Relaxed surfaces of CsAgSe (P63/mmc)

Miller indices refer to the conventional cell with roughly a = 4.6 Å, c = 10.3 Å. A slab's termination, or an adsorbate's site, needn't be the most stable one. Unless it was free, the lattice is the bulk crystal's, which may come from another functional.

A (11-24) slab (14 Ag, 14 Cs and 14 Se atoms), relaxed in r2SCAN+rVV10:
42
Lattice="7.8967 0 0 0 13.9244 0 0 0 26.717" pbc="T T F"
Cs 3.911 2.417 7.881
Cs 3.986 9.379 7.881
Se 2.65 6.153 8.162
Se 5.247 13.115 8.162
Ag 4.921 5.515 8.819
Ag 2.976 12.477 8.819
Cs 0.044 0.942 9.782
Ag 1.57 4.495 9.796
Cs 7.852 7.904 9.782
Ag 6.326 11.458 9.796
Se 6.789 4.369 9.945
Se 1.107 11.331 9.945
Se 2.681 2.828 11.494
Ag 5.304 2.916 11.519
Se 5.215 9.79 11.494
Ag 2.593 9.878 11.519
Cs 3.863 6.43 11.881
Cs 4.034 13.392 11.881
Ag 1.348 1.487 13.358
Se 6.634 1.487 13.358
Cs 0 4.968 13.358
Se 1.263 8.449 13.358
Ag 6.549 8.449 13.358
Cs 0 11.93 13.358
Cs 4.034 3.506 14.836
Cs 3.863 10.468 14.836
Se 2.681 0.146 15.223
Ag 5.304 0.058 15.198
Ag 2.593 7.02 15.198
Se 5.215 7.108 15.223
Se 1.107 5.567 16.772
Se 6.789 12.529 16.772
Cs 0.044 2.032 16.934
Ag 6.326 5.44 16.921
Cs 7.852 8.994 16.934
Ag 1.57 12.403 16.921
Ag 2.976 4.421 17.898
Ag 4.921 11.383 17.898
Se 5.247 3.783 18.555
Se 2.65 10.745 18.555
Cs 3.911 0.556 18.836
Cs 3.986 7.518 18.836

A (11-20) slab (10 Ag, 10 Cs and 10 Se atoms), relaxed in r2SCAN+rVV10:
30
Lattice="7.8967 0 0 0 10.5236 0 0 0 25.4983" pbc="T T F"
Cs 0 0 7.941
Cs 0 5.262 7.941
Se 5.386 2.631 8.029
Se 2.511 7.893 8.029
Ag 3.047 2.631 8.789
Ag 4.85 7.893 8.789
Ag 6.407 2.631 10.376
Ag 1.49 7.893 10.376
Se 1.203 2.631 10.478
Se 6.694 7.893 10.478
Cs 3.948 0 10.586
Cs 3.948 5.262 10.586
Cs 0 0 12.749
Ag 2.612 2.631 12.749
Se 5.268 2.631 12.749
Cs 0 5.262 12.749
Se 2.629 7.893 12.749
Ag 5.285 7.893 12.749
Cs 3.948 0 14.912
Cs 3.948 5.262 14.912
Se 1.203 2.631 15.02
Se 6.694 7.893 15.02
Ag 6.407 2.631 15.123
Ag 1.49 7.893 15.123
Ag 3.047 2.631 16.709
Ag 4.85 7.893 16.709
Se 5.386 2.631 17.469
Se 2.511 7.893 17.469
Cs 0 0 17.557
Cs 0 5.262 17.557

A (11-23) slab (24 Ag, 24 Cs and 24 Se atoms), relaxed in r2SCAN+rVV10 with the first 26 atoms held:
72
Lattice="13.1569 0 0 -4.7396 15.0655 0 0 0 27.8486" pbc="T T F"
Cs 8.417 6.787 12.013
Cs 6.048 14.32 12.013
Ag 5.523 4.497 12.491
Se 4.733 7.008 12.491
Ag 3.153 12.03 12.491
Se 2.363 14.541 12.491
Cs 1.839 4.718 12.969
Cs -0.531 12.25 12.969
Se 12.102 2.427 13.446
Ag 11.312 4.938 13.446
Se 9.732 9.96 13.446
Ag 8.942 12.471 13.446
Cs 8.417 2.648 13.924
Cs 6.048 10.181 13.924
Ag 5.523 0.358 14.402
Se 4.733 2.869 14.402
Ag 3.153 7.891 14.402
Se 2.363 10.401 14.402
Cs 1.839 0.579 14.88
Cs -0.531 8.111 14.88
Ag 11.312 0.799 15.358
Se 9.732 5.821 15.358
Ag 8.942 8.332 15.358
Se 7.362 13.354 15.358
Cs 6.048 6.042 15.836
Cs 3.678 13.574 15.836
Se 6.647 7.61 8.225
Cs 8.355 14.997 8.165
Se 9.566 0.219 8.507
Cs 3.637 5.582 8.585
Cs 1.638 13 8.986
Cs 10.263 3.616 9.131
Se 1.225 3.035 9.25
Ag 6.979 5.419 9.246
Ag 4.993 12.933 9.216
Se -1.01 10.691 9.453
Cs 8.243 10.423 9.573
Ag 0.047 4.995 10.186
Ag -2.292 12.647 10.192
Ag 5.418 8.288 10.345
Ag 7.976 0.891 10.434
Se 4.684 10.935 10.631
Se 7.052 3.405 10.668
Cs 4.137 1.355 11.042
Cs 1.778 8.845 11.011
Ag 0.278 1.901 11.337
Ag -1.93 9.271 11.401
Se -3.587 14.252 11.543
Se -1.127 6.66 11.586
Se 2.435 6.169 16.262
Se 0.155 13.642 16.306
Ag 3.238 3.558 16.448
Ag 1.03 10.928 16.512
Cs -0.47 3.984 16.837
Cs -2.829 11.474 16.807
Se 9.781 1.894 17.217
Se 7.413 9.424 17.181
Ag 6.489 11.938 17.415
Ag 9.047 4.541 17.503
Ag 3.6 0.182 17.657
Ag 1.261 7.834 17.662
Cs 6.222 2.406 18.276
Se 2.318 2.138 18.396
Ag 7.486 7.409 18.603
Se 0.083 9.794 18.599
Ag 4.732 14.962 18.633
Cs 4.201 9.212 18.718
Cs 8.087 14.895 18.863
Cs 10.828 7.247 19.263
Se 4.898 12.61 19.342
Se 7.817 5.219 19.624
Cs 1.37 12.898 19.684

A (21-30) slab (16 Ag, 16 Cs and 16 Se atoms), relaxed in r2SCAN+rVV10:
48
Lattice="10.5236 0 0 0 12.0624 0 0 0 28.8161" pbc="T T F"
Se 2.631 6.628 8.429
Ag 2.631 9.049 8.801
Cs 5.306 4.246 8.983
Cs 10.479 4.246 8.983
Se 7.893 1.793 9.6
Ag 2.631 1.542 10.246
Se 2.631 11.134 10.162
Cs 5.514 8.676 10.51
Cs 10.271 8.676 10.51
Ag 7.893 11.721 10.804
Ag 2.631 6.377 10.953
Se 7.893 5.992 11.103
Ag 7.893 3.41 11.634
Se 2.631 3.626 11.59
Cs 0.018 0.917 12.296
Cs 5.244 0.917 12.296
Ag 2.631 10.343 12.664
Se 7.893 10.236 12.814
Se 2.631 7.777 13.113
Ag 7.893 7.578 13.162
Cs 5.27 5.206 13.589
Cs 10.515 5.206 13.589
Ag 2.631 2.598 14.057
Se 7.893 2.569 14.179
Se 2.631 0.015 14.638
Ag 7.893 12.049 14.76
Cs 0.008 9.442 15.227
Cs 5.254 9.442 15.227
Se 7.893 6.871 15.703
Ag 2.631 7.069 15.654
Se 2.631 4.411 16.002
Ag 7.893 4.305 16.152
Cs 5.279 1.668 16.52
Cs 10.506 1.668 16.52
Se 7.893 11.021 17.226
Ag 2.631 11.237 17.182
Se 2.631 8.656 17.713
Ag 7.893 8.271 17.863
Ag 2.631 2.926 18.012
Cs 0.252 5.972 18.306
Cs 5.009 5.972 18.306
Ag 7.893 1.042 18.57
Se 7.893 3.513 18.654
Se 2.631 0.792 19.216
Cs 0.044 10.401 19.833
Cs 5.217 10.401 19.833
Ag 7.893 5.599 20.015
Se 7.893 8.019 20.387

A (10-11) slab (16 Ag, 16 Cs and 16 Se atoms), relaxed in r2SCAN+rVV10:
48
Lattice="9.1183 0 0 2.2796 11.2399 0 0 0 31.1669" pbc="T T F"
Cs 9.077 5.276 8.238
Ag 2.289 1.717 9.108
Ag 6.816 1.74 9.085
Se 4.558 0.811 9.264
Cs 4.49 9.449 9.771
Se 9.11 2.121 9.873
Cs 9.265 9.581 10.019
Se 2.264 6.773 10.413
Se 6.89 6.929 10.45
Ag 4.58 6.429 11.577
Ag 9.127 6.361 11.7
Ag 4.55 0.461 11.914
Cs 6.709 3.659 12.041
Cs 2.412 3.617 12.078
Ag 9.119 0.679 12.155
Se 2.295 0.091 13.223
Se 6.81 0.181 13.265
Cs 2.267 8.42 13.681
Cs 6.86 8.419 13.733
Se 9.123 5.438 14.178
Se 4.561 5.596 14.19
Ag 2.297 5.095 15.44
Ag 6.825 5.066 15.422
Cs 4.541 2.154 15.534
Cs 9.137 2.151 15.633
Ag 4.542 10.45 15.727
Ag 9.132 10.479 15.745
Se 2.277 9.949 16.977
Se 6.834 10.107 16.989
Cs 9.097 7.126 17.434
Cs 4.571 7.125 17.486
Se 6.868 4.124 17.902
Se 2.264 4.214 17.944
Ag 4.558 3.626 19.012
Cs 6.969 0.646 19.126
Cs 2.147 0.688 19.089
Ag 9.128 3.844 19.253
Ag 6.83 9.184 19.466
Ag 2.258 9.116 19.59
Se 9.067 8.616 20.716
Se 4.575 8.772 20.754
Cs 6.692 5.964 21.148
Se 4.567 2.184 21.294
Cs 2.348 6.096 21.396
Se 9.12 3.494 21.903
Ag 2.27 2.588 22.059
Ag 6.862 2.565 22.082
Cs 6.88 10.269 22.929

A (11-21) slab (20 Ag, 20 Cs and 20 Se atoms), relaxed in r2SCAN+rVV10 with the first 22 atoms held:
60
Lattice="11.4687 0 0 -5.4372 14.8279 0 0 0 27.5195" pbc="T T F"
Ag 7.242 1.254 12.089
Se 6.336 3.725 12.089
Ag 4.524 8.668 12.089
Se 3.617 11.139 12.089
Cs 7.844 7.082 12.646
Cs 5.125 14.496 12.646
Se 0.602 3.024 13.203
Ag -0.305 5.496 13.203
Se -2.117 10.438 13.203
Ag -3.023 12.91 13.203
Cs 3.922 1.438 13.76
Cs 1.203 8.852 13.76
Ag 5.43 4.795 14.317
Se 4.524 7.266 14.317
Ag 2.711 12.209 14.317
Se 1.805 14.68 14.317
Cs 8.75 3.209 14.874
Cs 6.032 10.623 14.874
Ag 0.602 1.622 15.431
Se -1.211 6.565 15.431
Ag -2.117 9.036 15.431
Se -3.929 13.979 15.431
Cs -0.011 0.124 8.151
Se 1.489 3.265 8.528
Se -1.107 10.831 8.627
Cs 1.952 9.095 8.933
Cs 4.768 1.776 9.125
Ag 0.619 5.397 9.408
Ag -2.162 12.876 9.444
Se 8.162 0.406 9.736
Se 5.144 7.717 9.74
Cs 9.355 3.701 10.138
Cs 6.867 10.681 10.169
Ag 5.945 5.504 10.39
Ag 3.29 12.926 10.387
Ag -1.252 9.539 10.833
Ag 1.338 2.243 10.857
Se -3.161 14.481 11.042
Se -0.323 7.022 11.055
Cs 2.953 5.355 11.717
Cs 0.253 12.737 11.675
Cs 2.173 4.936 15.802
Cs -0.565 12.381 15.845
Se 5.449 3.268 16.465
Se 2.85 10.638 16.478
Ag 6.378 0.751 16.687
Ag 3.787 8.047 16.662
Ag -0.82 4.786 17.129
Ag -3.602 12.192 17.133
Cs 7.239 6.59 17.381
Cs 4.29 14.437 17.351
Se -0.018 2.573 17.78
Se -3.037 9.884 17.783
Ag 4.507 4.893 18.111
Ag 1.85 12.242 18.076
Cs 0.357 8.514 18.394
Cs 3.173 1.195 18.586
Se 0.795 14.287 18.893
Se 3.637 7.025 18.991
Cs 5.136 10.166 19.369
